Relaxed crystal structures

Ba2NF (I41/amd), relaxed in r2SCAN+rVV10:
{"group": "I4_1/amd", "origin": 1, "cell": {"a": 5.651, "c": 11.378}, "sites": [["Ba", "8e", 0, 0, 0.2323], ["N", "4a", 0, 0, 0], ["F", "4b", 0, 0, 0.5]]}

Mg2PBr (I-42d), relaxed in r2SCAN+rVV10:
{"group": "I-42d", "cell": {"a": 5.906, "c": 12.252}, "sites": [["Mg", "8d", 0.1987, 0.25, 0.125], ["P", "4a", 0, 0, 0], ["Br", "4b", 0, 0, 0.5]]}

Sr2NI (P-3m1), relaxed in r2SCAN+rVV10:
{"group": "P-3m1", "cell": {"a": 3.947, "c": 7.867}, "sites": [["Sr", "2d", "1/3", "2/3", 0.17], ["N", "1a", 0, 0, 0], ["I", "1b", 0, 0, 0.5]]}

Ba2NF (P-3m1), relaxed in r2SCAN+rVV10:
{"group": "P-3m1", "cell": {"a": 3.846, "c": 6.796}, "sites": [["Ba", "2d", "1/3", "2/3", 0.227], ["N", "1a", 0, 0, 0], ["F", "1b", 0, 0, 0.5]]}

Ra2NI (P-3m1), relaxed in r2SCAN+rVV10:
{"group": "P-3m1", "cell": {"a": 4.227, "c": 8.612}, "sites": [["Ra", "2d", "1/3", "2/3", 0.1769], ["N", "1a", 0, 0, 0], ["I", "1b", 0, 0, 0.5]]}

Ba2PI (P-3m1), relaxed in r2SCAN+rVV10:
{"group": "P-3m1", "cell": {"a": 4.614, "c": 8.587}, "sites": [["Ba", "2d", "1/3", "2/3", 0.1998], ["P", "1a", 0, 0, 0], ["I", "1b", 0, 0, 0.5]]}

Ba2NI (P63/mmc), relaxed in r2SCAN+rVV10:
{"group": "P6_3/mmc", "cell": {"a": 4.116, "c": 16.689}, "sites": [["Ba", "4f", "1/3", "2/3", 0.0877], ["N", "2a", 0, 0, 0], ["I", "2b", 0, 0, 0.25]]}

Ba2NI (R3m), relaxed in r2SCAN+rVV10:
{"group": "R3m", "cell": {"a": 4.145, "c": 24.971}, "sites": [["Ba", "3a", 0, 0, 0.3916], ["Ba", "3a", 0, 0, 0.6086], ["N", "3a", 0, 0, -0.0003], ["I", "3a", 0, 0, 0.1664]]}
